Relaxed structures: amorphous SiO2/HfO2 with an oxide layer of 50% Nd and 50% Sr

Each slab has the added oxide between SiO2 below and HfO2 above. Learned potentials melted, quenched and relaxed it. DFT then relaxed only its middle, for up to 12 steps.

A slab (Hf24Nd4O106Si24Sr4), relaxed in r2SCAN:
162
Lattice="10.5 0 0 0 10.5 0 0 0 29" pbc="T T F"
O 1.267 0.123 5.117
O 0.49 7.967 5.221
O 6.557 0.323 5.311
O 2.345 2.781 5.289
O 3.813 0.568 5.429
O 9.202 10.196 5.358
O 9.549 5.747 5.61
Si 2.338 1.19 5.746
O 5.148 8.707 5.718
Si 0.176 9.542 5.689
O 1.743 5.409 5.774
O 7.135 4.186 5.935
O 4.388 4.452 6.002
Si 0.481 6.482 6.007
O 7.004 6.656 6.03
Si 5.132 10.328 5.974
Si 2.765 4.144 6.144
Si 7.849 10.387 6.242
Si 8.097 5.47 6.31
Si 6.256 7.944 6.649
Si 5.749 4.013 6.825
O 7.51 8.94 6.913
O 1.971 1.234 7.33
O 0.181 9.492 7.303
O 5.652 2.505 7.379
O 7.8 0.941 7.504
O 5.297 0.058 7.6
O 0.517 6.892 7.581
O 2.685 3.723 7.714
O 8.501 5.274 7.886
O 5.387 7.601 7.98
Si 6.307 1.23 8.151
O 5.978 4.854 8.216
Si 0.326 8.301 8.371
Si 2.272 2.344 8.46
O 9.315 8.117 8.885
Si 7.342 5.152 9.042
O 3.185 7.349 9.342
O 3.527 1.969 9.404
O 0.974 2.451 9.406
Si 4.796 7.694 9.53
O 6.52 1.463 9.736
O 1.096 8.627 9.734
O 7.52 6.521 9.862
O 7.441 3.945 10.132
O 4.875 9.291 10.084
Si 8.638 7.632 10.224
Si 2.23 7.805 10.553
O 0.298 4.521 10.738
Si 6.655 2.697 10.821
O 5.208 6.808 10.775
Si 0.873 3.035 10.903
Si 3.757 2.194 10.985
O 8.051 8.889 10.991
O 5.106 3.052 11.243
O 9.573 6.81 11.296
O 1.653 6.594 11.52
O 2.423 2.994 11.578
O 2.851 8.822 11.618
Si 4.248 9.666 11.55
O 3.774 0.751 11.688
Si 0.223 5.788 11.757
O 0.028 2.114 11.886
Nd 8.879 0.271 12.013
O 7.529 2.231 12.08
Sr 6.643 7.546 12.55
O 5.091 9.332 12.842
O 0.634 9.895 13.032
O 0.089 5.204 13.243
O 7.852 9.632 13.616
Sr 2.946 5.916 13.737
Nd 1.289 1.45 13.779
Nd 8.652 3.6 13.92
O 9.49 1.441 14.326
O 7.807 6.093 14.341
O 5.189 6.348 14.35
Si 0.879 8.918 14.33
O 10.053 7.99 14.443
O 2.31 8.274 14.601
O 3.434 1.112 14.967
O 2.814 3.716 15.017
Si 6.401 5.656 15.128
Sr 4.521 9.469 15.147
O 6.626 4.029 15.226
Hf 8.732 9.928 15.239
O 0.505 10.072 15.542
Hf 9.361 6.574 15.752
Si 3.124 2.386 15.889
O 9.473 4.54 15.872
O 7.333 0.492 16.119
O 8.104 8.187 16.286
O 1.529 2.038 16.398
O 0.692 6.806 16.63
O 6.462 6.139 16.715
Sr 1.304 4.463 16.919
Hf 0.442 0.658 17.332
O 3.855 2.613 17.309
Nd 7.415 4.014 17.519
O 3.723 8.881 17.492
O 9.283 2.116 17.787
O 3.077 5.991 17.773
O 9.314 9.897 17.809
O 8.749 6.098 17.888
Hf 2.018 7.724 17.859
Hf 7.561 0.603 18.08
Hf 7.228 7.59 18.061
O 1.296 9.594 18.205
O 6.378 9.512 18.332
O 6.353 2.079 18.452
O 5.543 4.439 18.888
Hf 4.525 2.588 19.168
O 0.36 4.274 19.151
O 5.571 7.32 19.18
Hf 4.52 9.217 19.239
O 0.444 7.523 19.309
O 0.518 0.943 19.403
Hf 4.201 5.795 19.36
Hf 9.773 5.9 19.592
Hf 10.169 9.433 19.606
O 3.974 0.65 19.675
Hf 9.904 2.577 19.674
O 3.077 7.742 19.803
O 8.427 7.797 19.795
O 8.516 0.652 19.932
O 3.182 4.061 19.866
O 8.422 4.163 19.852
O 1.281 2.43 21.435
O 6.527 2.436 21.44
O 1.272 5.934 21.439
O 6.524 5.93 21.425
O 1.274 9.424 21.441
O 6.527 9.425 21.433
O 3.805 2.428 21.634
O 9.054 2.432 21.628
O 3.799 5.93 21.627
O 9.052 5.932 21.637
O 3.802 9.428 21.628
O 9.053 9.433 21.641
Hf 2.69 0.678 21.92
Hf 7.941 0.682 21.924
Hf 2.689 4.179 21.918
Hf 7.938 4.183 21.919
Hf 2.684 7.679 21.922
Hf 7.94 7.681 21.919
Hf 0.024 2.432 23.017
Hf 5.273 2.429 23.023
Hf 0.023 5.931 23.026
Hf 5.275 5.929 23.01
Hf 0.025 9.431 23.027
Hf 5.273 9.427 23.016
O 1.318 0.681 23.39
O 4.127 0.677 23.447
O 6.566 0.679 23.391
O 1.318 4.183 23.39
O 4.127 4.181 23.444
O 6.567 4.186 23.391
O 9.376 4.18 23.447
O 1.317 7.682 23.4
O 4.126 7.679 23.443
O 6.566 7.676 23.386
O 9.378 0.688 23.452
O 9.375 7.682 23.453

A slab (Hf24Nd4O106Si24Sr4), relaxed in r2SCAN:
162
Lattice="10.5 0 0 0 10.5 0 0 0 30" pbc="T T F"
O 7.506 3.908 5.46
O 5.923 6.235 5.65
O 10.264 2.8 5.737
Si 8.931 3.667 6.246
Si 6.281 4.722 6.221
O 4.933 3.802 6.293
O 3.517 6.931 6.279
O 5.306 8.948 6.292
O 1.143 0.468 6.368
O 2.437 2.69 6.374
Si 5.055 7.336 6.515
O 4.754 1.205 6.585
O 9.44 5.187 6.556
Si 0.943 2.064 6.653
O 1.452 8.335 6.774
Si 3.985 2.627 6.922
O 1.377 5.684 7.099
Si 2.263 7.018 7.282
Si 4.836 10.209 7.25
Si 1.723 9.815 7.352
O 8.547 2.899 7.629
O 6.855 5.044 7.71
O 3.308 9.922 7.678
Si 10.419 5.594 7.777
O 5.298 7.05 8.103
O 0.447 2.175 8.223
O 3.798 2.827 8.527
O 10.167 6.987 8.554
O 5.816 10.239 8.556
Si 6.586 6.3 8.695
Si 9.658 3 8.808
O 7.691 7.498 8.76
O 1.031 9.946 8.774
O 2.628 7.058 8.862
O 10.247 4.505 8.96
Si 9.074 7.536 9.606
O 8.873 2.511 10.091
Si 3.856 2.595 10.102
O 6.625 5.513 10.115
Si 5.59 0.135 10.181
O 9.633 8.925 10.162
O 5.186 1.735 10.322
Si 0.645 9.486 10.253
Si 2.738 7.187 10.48
O 2.421 2.017 10.649
O 7.092 0.049 10.847
O 4.039 3.971 10.927
O 8.904 6.586 10.904
O 1.727 8.419 10.879
O 4.282 7.279 11.03
O 4.482 9.925 11.077
O 0.527 0.288 11.2
O 2.23 5.841 11.308
Si 7.61 5.761 11.385
Si 8.991 2.941 11.626
Si 1.22 1.653 11.665
O 0.104 2.843 11.916
O 8.281 4.378 12.001
Si 3.242 4.799 12.059
Si 7.442 0.426 12.387
O 6.661 6.618 12.363
O 8.182 1.901 12.509
Si 5.063 6.963 12.457
O 4.375 5.545 12.949
O 1.86 1.331 13.132
O 2.553 3.829 13.153
O 8.274 9.866 13.244
O 6.082 0.643 13.264
Nd 4.011 10.176 13.392
O 4.814 8.026 13.612
Si 2.343 2.551 14.176
Sr 5.773 3.102 14.5
O 3.686 1.869 14.759
Sr 9.028 4.014 15.002
Hf 7.163 9.869 14.988
O 1.193 2.992 15.201
O 6.928 4.999 15.191
O 7.42 7.929 15.314
O 7.814 1.446 15.357
O 2.675 10.091 15.53
O 5.258 10.089 15.509
O 10.35 5.846 15.607
O 4.091 4.567 15.985
Nd 5.627 6.547 16.003
Nd 1.908 5.305 16.172
O 2.949 7.409 16.263
Si 2.251 8.835 16.497
O 0.647 8.859 16.507
Sr 0.666 0.954 16.564
Nd 9.276 7.516 16.599
Hf 4.163 0.666 16.818
O 5.534 2.281 16.887
O 7.729 9.88 16.958
Hf 7.541 1.517 17.292
O 8.551 3.322 17.28
O 2.855 1.997 17.582
Hf 4.354 3.751 17.814
O 2.822 9.621 17.909
O 9.365 0.855 18.089
O 6.082 7.626 18.196
O 5.738 5.084 18.275
O 5.771 0.233 18.383
O 2.55 4.853 18.387
O 9.284 5.877 18.492
O 9.195 8.577 18.785
Hf 7.235 9.089 18.846
Hf 8.68 3.99 19.131
O 7.439 2.308 19.451
O 4.512 2.727 19.641
O 10.133 2.805 19.808
O 1.069 7.784 19.847
Hf 5.88 6.337 19.877
O 3.725 7.703 19.867
Hf 2.522 9.257 19.885
Hf 9.433 0.949 20.008
Hf 2.373 6.127 20.011
Hf 5.711 1.323 20.101
Sr 2.102 2.538 20.065
Hf 9.516 7.048 20.066
O 7.473 7.645 20.331
O 0.734 0.065 20.428
O 4.024 0.008 20.545
O 7.527 5.078 20.472
O 7.576 10.451 20.479
O 0.567 5.329 20.566
O 4.138 5.27 20.587
O 2.344 1.238 22.181
O 5.844 1.242 22.181
O 9.345 1.237 22.182
O 2.342 6.485 22.165
O 5.84 6.489 22.165
O 9.346 6.486 22.168
O 2.343 3.956 22.366
O 5.845 3.96 22.368
O 9.347 3.956 22.364
O 2.343 9.211 22.372
O 5.845 9.214 22.376
O 9.343 9.21 22.372
Hf 0.596 5.072 22.647
Hf 4.093 5.072 22.647
Hf 7.597 5.072 22.645
Hf 0.594 10.325 22.664
Hf 4.094 10.324 22.663
Hf 7.595 10.326 22.666
Hf 2.344 2.488 23.764
Hf 5.845 2.49 23.763
Hf 9.346 2.49 23.763
Hf 2.342 7.731 23.754
Hf 5.843 7.732 23.754
Hf 9.343 7.734 23.756
O 0.597 1.191 24.14
O 4.095 1.19 24.139
O 7.595 1.192 24.14
O 0.597 6.436 24.124
O 4.092 6.435 24.122
O 7.592 6.437 24.118
O 0.594 3.635 24.182
O 4.093 3.633 24.18
O 7.597 3.635 24.178
O 0.592 8.878 24.186
O 4.092 8.876 24.184
O 7.594 8.878 24.187

A slab (Hf24Nd4O106Si24Sr4), relaxed in r2SCAN:
162
Lattice="10.5 0 0 0 10.5 0 0 0 29" pbc="T T F"
O 0.204 5.249 5.032
O 2.096 7.242 5.165
O 9.776 2.42 5.287
O 7.091 1.838 5.433
O 10 7.893 5.388
O 7.37 8.236 5.37
O 4.869 7.239 5.501
O 8.949 10.359 5.496
Si 0.604 6.722 5.653
Si 8.625 1.405 5.919
Si 10.411 3.842 5.869
O 4.255 3.054 6.037
Si 3.409 7.758 6.01
Si 8.78 8.806 5.969
O 3.461 9.398 6.035
Si 6.324 7.329 6.223
Si 5.748 2.313 6.32
O 7.015 5.874 6.412
O 1.421 3.504 6.452
O 5.224 0.851 6.841
O 9.135 4.276 6.782
O 2.651 1.291 7.028
Si 2.862 2.906 6.959
Si 3.783 0.12 7.066
O 6.499 3.457 7.192
Si 7.624 4.631 7.236
O 0.657 6.54 7.27
O 3.221 7.095 7.488
O 8.755 1.414 7.562
O 8.639 8.682 7.618
O 6.136 8.044 7.687
Si 1.826 6.92 8.312
O 3.176 3.6 8.417
O 3.758 9.966 8.527
Si 7.291 8.768 8.577
O 7.843 4.937 8.8
O 7.026 10.352 8.825
Si 8.028 1.121 8.981
O 1.58 8.34 9.06
O 1.878 5.7 9.44
O 7.309 2.441 9.599
Si 2.651 9.491 9.666
O 1.817 0.386 9.844
Si 2.537 4.211 9.772
O 9.17 0.702 10.011
O 7.521 8.139 10.034
Si 7.542 3.986 10.057
O 1.532 3.047 10.329
O 6.213 4.691 10.623
O 3.645 4.485 10.902
Si 1.67 1.534 10.952
O 8.734 4.134 11.124
O 3.088 8.838 11.056
Si 8.157 8.244 11.539
Si 9.417 0.4 11.577
O 9.494 9.246 11.615
Si 5.074 4.374 11.678
O 8.935 6.824 11.701
O 0.334 1.19 11.799
O 2.821 1.491 12.07
Nd 1.09 7.197 12.058
O 5.297 2.895 12.275
Si 9.073 5.293 12.273
O 0.188 5.154 12.409
O 7.082 8.643 12.646
O 8.457 0.993 12.687
O 5.126 5.428 12.913
Sr 4.504 8.569 13.062
O 2.827 6.423 13.167
Hf 4.041 2.058 13.462
Sr 10.12 2.903 13.463
O 8.276 4.933 13.578
O 5.131 0.614 14.046
Si 3.831 5.469 13.982
O 3.395 3.869 14.239
O 0.518 7.874 14.163
O 0.462 0.131 14.431
Nd 7.258 10.351 14.424
O 2.82 9.196 14.694
Si 1.216 9.226 14.813
O 4.343 6.099 15.349
Sr 6.879 6.034 15.36
O 9.373 2.39 15.59
O 6.135 8.685 15.595
O 10.27 4.955 15.852
Hf 10.333 0.665 16.336
Hf 0.019 6.987 16.295
O 8.615 7.462 16.359
O 0.705 9.065 16.363
O 8.412 10.317 16.424
Si 9.271 3.791 16.477
O 1.538 1.76 16.668
O 7.73 4.195 16.721
Sr 2.764 4.304 16.808
Nd 3.991 8.595 16.823
O 2.057 6.731 17.124
Hf 7.31 8.789 17.419
O 9.876 3.318 17.895
O 5.962 7.216 17.955
O 5.909 10.075 18.028
O 3.335 10.47 18.117
O 4.711 3.453 18.207
O 0.134 0.2 18.292
O 10.362 6.759 18.264
Hf 1.917 1.28 18.607
O 1.896 3.382 18.969
Nd 7.026 3.47 18.951
O 3.452 8.089 19.112
Hf 1.814 6.911 19.165
O 8.486 8.771 19.263
O 3.308 5.582 19.605
Hf 4.814 0.066 19.667
O 8.602 1.846 19.698
Hf 5.005 6.912 19.715
Hf 10.339 3.561 19.767
O 8.681 5.021 19.769
Hf 9.448 0.141 19.871
Hf 3.828 3.56 19.913
Hf 9.343 6.931 19.921
O 3.34 1.567 20.072
O 5.914 1.656 20.229
O 0.604 8.305 20.242
O 0.57 1.587 20.304
O 5.8 5.053 20.264
O 0.67 5.392 20.292
O 5.747 8.71 20.354
O 4.655 3.408 21.91
O 9.906 3.407 21.905
O 4.656 6.907 21.906
O 9.905 6.913 21.906
O 4.655 10.408 21.908
O 9.907 10.409 21.907
O 1.934 3.411 22.103
O 7.182 3.404 22.103
O 1.933 6.913 22.099
O 7.184 6.909 22.105
O 1.935 10.412 22.102
O 7.185 10.405 22.107
Hf 0.82 1.661 22.39
Hf 6.069 1.655 22.393
Hf 0.82 5.163 22.387
Hf 6.07 5.157 22.392
Hf 0.817 8.662 22.388
Hf 6.069 8.658 22.393
Hf 3.406 3.41 23.495
Hf 8.657 3.406 23.49
Hf 3.403 6.911 23.49
Hf 8.656 6.91 23.493
Hf 3.403 10.409 23.493
Hf 8.657 10.407 23.495
O 2.258 1.662 23.919
O 4.7 1.658 23.867
O 7.51 1.658 23.92
O 9.951 1.661 23.863
O 2.26 5.163 23.914
O 4.702 5.162 23.866
O 7.512 5.157 23.915
O 9.952 5.162 23.86
O 2.253 8.662 23.918
O 4.694 8.658 23.86
O 7.505 8.658 23.926
O 9.947 8.662 23.862

A slab (Hf24Nd4O106Si24Sr4), relaxed in r2SCAN:
162
Lattice="10.5 0 0 0 10.5 0 0 0 29" pbc="T T F"
O 5.003 0.852 5.144
O 7.592 0.254 5.154
O 8.409 8.034 5.159
O 2.281 0.068 5.43
O 10.147 10.115 5.38
O 7.334 5.437 5.531
O 4.732 4.597 5.594
O 6.743 2.852 5.699
Si 8.635 9.6 5.681
Si 6.46 1.243 5.814
Si 3.574 0.929 5.942
O 3.147 2.494 5.897
O 2.041 4.934 5.867
O 9.927 5.965 5.964
Si 8.407 6.592 5.989
Si 6.264 4.363 6.149
Si 3.355 4.049 6.282
Si 0.918 10.482 6.328
Si 0.693 5.272 6.735
O 0.814 1.424 7.051
O 8.428 9.501 7.29
O 3.861 0.274 7.418
O 6.341 0.931 7.406
O 0.218 3.897 7.4
O 7.872 6.981 7.481
O 0.94 9.397 7.532
O 5.873 8.886 7.597
O 6.105 4.55 7.781
O 3.555 4.084 7.908
O 1.153 6.205 7.963
Si 7.405 8.448 7.986
Si 0.314 2.493 8.141
Si 5.293 10.36 8.059
O 9.287 2.164 8.534
Si 4.897 4.13 8.821
Si 0.687 9.457 9.126
O 1.343 2.647 9.362
Si 1.469 6.716 9.435
O 9.863 10.291 9.509
O 5.487 2.817 9.599
O 3.026 7.165 9.633
O 7.577 8.468 9.58
O 0.505 7.978 9.725
O 2.069 10.059 9.683
O 4.77 10.474 9.668
Si 9.183 1.214 9.892
O 4.71 5.206 9.975
O 7.618 1.168 10.33
O 1.079 5.55 10.466
Si 3.31 0.071 10.55
O 7.704 5.95 10.608
Si 4.224 6.601 10.585
O 5.522 7.56 10.703
Si 6.495 2.386 10.841
Si 7.181 7.451 10.809
Si 1.285 2.27 10.933
O 10.237 1.698 11.096
O 2.676 1.459 11.175
O 7.593 3.508 11.225
O 3.632 9.637 11.819
Si 7.943 4.932 11.879
Si 0.687 4.999 11.914
Sr 6.245 10.001 11.906
O 1.309 3.501 11.991
O 3.645 6.295 12.034
O 5.711 1.796 12.071
O 9.594 4.987 12.161
O 7.699 8.108 12.15
O 1.255 5.961 13.101
O 7.287 5.349 13.247
Si 2.854 6.454 13.426
Si 3.559 9.471 13.498
Nd 9.226 7.214 13.839
O 2.757 8.045 13.769
O 10.194 9.11 13.813
O 5.104 9.494 13.888
O 2.65 0.069 14.222
Sr 10.306 2.045 14.643
O 3.378 5.518 14.561
Nd 3.902 2.026 15.103
O 1.915 2.881 15.126
Sr 6.044 5.541 15.47
Nd 1.035 9.223 15.55
O 0.172 7.018 15.735
O 8.015 7.298 15.788
Nd 1.433 4.949 15.935
O 9.826 3.886 16.033
Sr 6.292 9.14 16.011
O 9.977 0.288 16.096
O 4.708 7.372 16.232
O 4.787 3.685 16.438
O 4.706 0.435 16.505
Hf 9.345 7.151 17.321
O 0.046 8.814 17.812
O 8.225 1.996 17.927
O 0.317 2.066 17.911
O 8.07 5.413 17.851
O 2.748 5.482 17.859
O 0.121 5.572 17.905
O 2.715 9.04 17.867
O 8.027 9.254 17.852
Hf 9.579 0.287 18.018
Hf 9.55 3.719 18.024
Hf 3.972 7.295 17.997
O 3.181 2.049 18.133
Hf 4.097 0.107 18.338
Hf 4.168 3.936 18.306
O 5.246 5.834 18.629
O 5.271 8.751 18.579
O 5.81 3.519 19.338
O 5.78 0.54 19.356
Hf 1.596 2.035 19.498
Hf 6.988 5.406 19.511
Hf 1.386 8.89 19.533
Hf 6.987 9.175 19.532
O 0.446 0.218 19.566
Hf 7.106 2.016 19.579
Hf 1.411 5.591 19.579
O 0.427 3.79 19.663
O 0.318 7.247 19.876
O 2.903 7.275 19.934
O 7.75 7.289 19.905
O 2.913 0.245 20.027
O 8.265 0.271 20.021
O 2.937 3.842 20.01
O 8.261 3.79 19.987
O 1.76 2.03 21.655
O 7.009 2.033 21.666
O 1.758 5.534 21.659
O 7.005 5.536 21.672
O 1.756 9.025 21.655
O 7.003 9.029 21.668
O 4.289 2.029 21.856
O 9.536 2.031 21.86
O 4.288 5.529 21.853
O 9.534 5.531 21.86
O 4.285 9.027 21.861
O 9.532 9.027 21.864
Hf 3.176 0.278 22.138
Hf 8.424 0.279 22.15
Hf 3.174 3.779 22.138
Hf 3.171 7.277 22.141
Hf 8.422 3.78 22.153
Hf 8.418 7.279 22.154
Hf 0.514 2.027 23.243
Hf 5.759 2.028 23.25
Hf 0.509 5.528 23.246
Hf 0.512 9.025 23.245
Hf 5.753 5.528 23.253
Hf 5.757 9.027 23.253
O 1.807 0.275 23.609
O 7.054 0.281 23.621
O 1.807 3.774 23.612
O 7.053 3.776 23.627
O 1.807 7.281 23.619
O 7.054 7.283 23.633
O 4.612 0.28 23.672
O 9.867 0.279 23.672
O 4.611 3.781 23.67
O 9.866 3.781 23.674
O 4.61 7.275 23.672
O 9.865 7.276 23.677

A slab (Hf24Nd4O106Si24Sr4), relaxed in r2SCAN:
162
Lattice="10.5 0 0 0 10.5 0 0 0 29" pbc="T T F"
O 1.678 7.81 5.04
O 2.26 10.498 5.273
O 1.025 2.388 5.483
O 1.518 5.007 5.538
O 9.948 6.637 5.505
O 4.038 8.484 5.692
O 7.526 5.428 5.811
Si 1.042 6.544 5.822
Si 2.509 8.99 5.798
Si 2.102 1.363 6.148
O 3.497 2.172 6.138
O 5.747 3.474 6.213
O 9.637 4.157 6.231
O 5.216 6.1 6.173
O 5.687 0.768 6.298
Si 0.705 3.779 6.258
Si 9.001 5.64 6.36
Si 6.244 4.941 6.659
Si 4.938 7.596 6.701
Si 4.978 2.168 6.752
O 6.199 8.6 6.973
O 1.365 6.654 7.421
O 2.074 9.091 7.351
Si 6.011 10.142 7.439
O 1.629 1.094 7.697
O 0.963 3.523 7.86
O 8.922 6.267 7.852
O 7.383 0.137 8.107
O 4.189 7.248 8.069
O 9.574 1.588 8.156
O 6.573 4.87 8.266
Si 1.471 7.997 8.346
O 4.911 2.234 8.396
Si 0.591 2.062 8.5
O 4.709 10.22 8.465
O 10.448 8.305 8.773
Si 8.236 1.189 8.975
Si 9.219 7.247 9.096
O 7.519 2.606 9.176
Si 4.626 0.994 9.478
Si 6.866 4.003 9.581
Si 3.923 7.427 9.695
O 2.3 7.869 9.71
O 7.995 8.001 9.681
O 3.118 1.069 10.097
O 0.835 2.027 10.112
O 10.001 6.331 10.247
O 2.904 3.691 10.441
O 4.062 5.961 10.385
O 8.545 0.59 10.479
O 5.552 3.772 10.475
O 7.874 4.827 10.523
O 4.674 8.458 10.577
O 5.629 0.903 10.716
Sr 0.835 9.863 10.781
Si 2.307 2.265 10.875
Si 4.197 4.497 10.994
Si 9.047 5.595 11.288
Sr 6.721 8.915 11.363
Si 8.594 0.954 12.121
O 9.87 4.539 12.218
O 8.36 6.674 12.327
O 2.352 2.071 12.447
O 10.101 0.613 12.47
O 8.165 2.528 12.462
O 4.378 4.336 12.599
O 2.246 9.818 12.575
O 7.412 0.205 12.928
Nd 5.423 1.588 12.918
Si 9.068 3.611 13.303
O 3.479 7.547 13.483
Si 3.386 9.145 13.453
O 4.875 9.843 13.513
Si 8.151 6.303 13.916
O 7.971 4.653 14.009
Nd 1.146 1.002 14.163
Nd 4.729 5.896 14.156
O 6.75 7.023 14.311
O 10.066 2.969 14.365
O 9.529 6.67 14.702
O 2.766 9.653 14.967
O 10.146 9.953 15.052
O 5.105 1.954 15.218
Nd 6.11 9.186 15.698
Sr 0.648 4.6 15.86
Hf 9.931 8.308 15.873
O 2.088 2.356 16.174
O 4.375 4.903 16.219
O 4.145 7.885 16.275
Si 2.742 8.782 16.324
O 1.481 7.714 16.363
O 7.986 8.123 16.42
Hf 4.214 2.919 16.661
Sr 8.065 1.848 17.345
O 6.537 10.496 17.447
O 10.233 3.215 17.535
O 2.578 9.94 17.464
O 10.103 0.53 17.84
O 2.447 5.41 17.846
O 6.535 5.625 17.814
Hf 4.547 6.434 17.843
O 9.861 5.837 17.875
O 10.003 8.295 17.915
Hf 1.142 1.831 18.018
O 5.753 3.023 17.986
Hf 8.012 7.067 18.227
O 5.927 7.972 18.34
O 3.159 2.606 18.487
Hf 1.124 7.026 18.473
O 3.172 7.685 18.777
O 8.161 3.203 19.311
Hf 6.504 4.283 19.336
Hf 9.81 4.298 19.311
Hf 6.463 9.761 19.299
Hf 9.855 9.764 19.381
Hf 2.647 4.241 19.486
Hf 2.799 9.567 19.478
O 8.134 8.492 19.567
O 0.962 3.111 19.669
O 4.556 5.295 19.672
O 1.263 0.464 19.796
O 1.026 8.467 19.833
O 4.595 10.483 19.84
O 8.101 0.435 19.857
O 8.113 5.695 19.88
O 1.04 5.639 19.956
O 2.849 4.449 21.548
O 6.351 4.449 21.55
O 2.85 9.699 21.537
O 6.348 9.701 21.538
O 9.851 9.704 21.536
O 9.851 4.451 21.552
O 2.849 1.725 21.732
O 6.35 1.726 21.735
O 9.85 1.73 21.733
O 2.85 6.973 21.743
O 6.351 6.974 21.741
O 9.851 6.976 21.732
Hf 1.099 0.611 22.019
Hf 4.598 0.609 22.018
Hf 8.1 0.612 22.018
Hf 1.099 5.859 22.032
Hf 4.6 5.859 22.033
Hf 8.101 5.858 22.034
Hf 2.85 3.191 23.128
Hf 6.35 3.191 23.13
Hf 9.85 3.192 23.131
Hf 2.85 8.447 23.124
Hf 6.351 8.448 23.124
Hf 9.851 8.446 23.119
O 4.598 2.043 23.548
O 1.101 4.485 23.504
O 4.599 4.484 23.503
O 8.099 4.484 23.506
O 1.099 9.737 23.49
O 4.598 9.738 23.491
O 8.097 9.737 23.487
O 1.1 2.042 23.55
O 8.1 2.042 23.552
O 1.095 7.297 23.554
O 4.601 7.298 23.557
O 8.104 7.298 23.554

A slab (Hf24Nd4O106Si24Sr4), relaxed in r2SCAN:
162
Lattice="10.5 0 0 0 10.5 0 0 0 29" pbc="T T F"
O 0.426 2.668 5.034
O 5.72 2.302 5.098
O 3.056 2.138 5.156
O 8.345 2.953 5.186
O 6.562 4.777 5.664
Si 6.883 3.196 5.794
Si 4.426 1.811 5.947
Si 9.728 3.36 5.894
Si 1.737 2.535 5.989
O 10.031 4.957 6.019
O 4.343 6.039 5.988
O 3.531 8.483 6.067
O 1.696 6.511 6.167
O 4.562 0.267 6.323
Si 3.181 6.99 6.569
Si 5.746 5.693 6.713
O 1.871 3.975 6.758
Si 0.891 5.282 6.859
O 1.403 1.349 7.066
O 6.633 6.939 7.201
Si 4.098 9.515 7.19
O 4.299 2.592 7.37
O 6.863 2.815 7.389
O 9.836 2.84 7.448
O 9.449 0.381 7.923
Si 0.095 1.511 8.021
O 5.412 4.876 8.074
O 5.341 8.984 8.079
Si 5.512 3.273 8.189
O 3.284 7.019 8.203
O 7.892 8.933 8.251
O 2.936 9.624 8.341
O 0.522 5.616 8.398
Si 6.588 8.017 8.405
Si 2.751 8.238 9.149
Si 8.558 10.147 9.094
O 1.174 8.004 9.389
O 0.624 1.752 9.535
Si 0.379 6.628 9.615
O 7.341 0.481 9.834
O 5.356 3.041 9.775
O 6.181 7.321 9.847
O 9.304 6.845 10.006
O 2.762 3.261 10.13
O 4.155 5.479 10.27
O 9.523 9.703 10.333
O 3.657 8.067 10.457
Si 4.197 3.88 10.603
Si 1.754 2.095 10.675
Si 4.801 6.917 10.689
O 2.638 0.739 11.003
O 0.723 6.1 11.184
Si 6.756 0.403 11.385
O 5.177 10.477 11.464
Si 9.66 6.537 11.598
Si 9.238 9.543 11.94
O 1.032 2.587 12.024
Si 3.701 0.191 12.127
O 7.585 9.632 12.066
O 7.069 1.736 12.219
O 4.437 3.776 12.165
O 5.06 6.855 12.26
O 8.791 5.477 12.363
O 9.464 7.955 12.415
Sr 9.159 3.026 12.682
O 2.94 9.413 12.824
O 10.033 0.042 12.866
O 3.74 1.251 13.346
Sr 2.841 5.262 13.282
Nd 7.014 6.971 13.278
Nd 5.538 2.663 13.826
Nd 1.362 1.074 13.933
O 6.806 4.959 14.241
O 2.158 7.244 14.291
Si 2.8 8.711 14.322
O 10.414 2.616 14.649
O 4.28 8.598 14.992
O 4.113 3.882 15.119
O 7.143 8.342 15.083
O 1.83 9.655 15.262
O 6.994 2.729 15.69
O 5.874 0.387 16.005
O 1.843 4.625 16.022
O 2.296 2.166 16.23
Hf 7.157 4.906 16.193
O 8.556 0.472 16.288
Si 3.104 3.59 16.319
Nd 9.091 8.55 16.267
Si 7.15 1.305 16.441
Hf 5.661 8.917 16.379
Hf 0.268 3.266 16.472
O 9.082 4.259 16.592
O 5.544 6.198 16.715
O 8.297 6.52 16.827
Sr 2.345 6.88 16.799
Sr 2.144 0.162 17.669
O 3.797 3.809 17.82
O 4.103 8.981 17.78
O 7.35 9.126 17.835
O 0.005 1.794 17.872
O 7.25 1.613 18.049
O 10.384 9.585 18.005
O 0.291 7.008 18.098
O 6.947 4.406 18.233
O 0.435 4.32 18.303
Hf 9.317 5.545 18.405
Hf 8.999 0.57 18.464
Hf 5.084 5.521 18.547
O 3.383 6.527 18.918
O 5.797 7.08 19.535
O 2.063 1.717 19.563
Hf 0.067 8.341 19.604
Hf 7.045 2.939 19.715
O 8.826 7.14 19.679
Hf 3.937 8.296 19.682
Hf 7.212 8.426 19.75
O 5.349 1.908 19.799
Hf 3.628 2.897 19.822
Hf 0.369 2.976 19.764
O 8.941 1.893 19.944
O 2.002 9.072 19.919
O 9.025 4.408 20.126
O 8.967 9.687 20.135
O 5.358 4.375 20.231
O 5.52 9.519 20.242
O 2.013 4.178 20.323
O 0.226 8.398 21.848
O 3.728 8.398 21.849
O 0.226 3.146 21.859
O 3.729 3.146 21.855
O 7.236 3.144 21.859
O 7.231 8.393 21.851
O 0.226 0.424 22.042
O 3.73 0.424 22.044
O 7.229 0.421 22.04
O 0.224 5.672 22.05
O 3.726 5.671 22.052
O 7.229 5.67 22.051
Hf 1.974 4.557 22.341
Hf 5.477 4.559 22.342
Hf 8.976 4.553 22.345
Hf 1.976 9.81 22.329
Hf 5.478 9.807 22.332
Hf 8.977 9.804 22.328
Hf 0.226 1.889 23.438
Hf 3.729 1.893 23.437
Hf 7.23 1.886 23.438
Hf 0.225 7.145 23.434
Hf 3.724 7.146 23.435
Hf 7.227 7.143 23.437
O 1.979 3.184 23.812
O 5.476 3.185 23.812
O 8.978 3.181 23.82
O 1.974 8.438 23.801
O 5.473 8.439 23.807
O 8.977 8.436 23.806
O 1.977 0.743 23.857
O 5.481 0.743 23.86
O 8.976 0.738 23.858
O 1.974 5.996 23.865
O 5.476 5.998 23.864
O 8.975 5.994 23.868
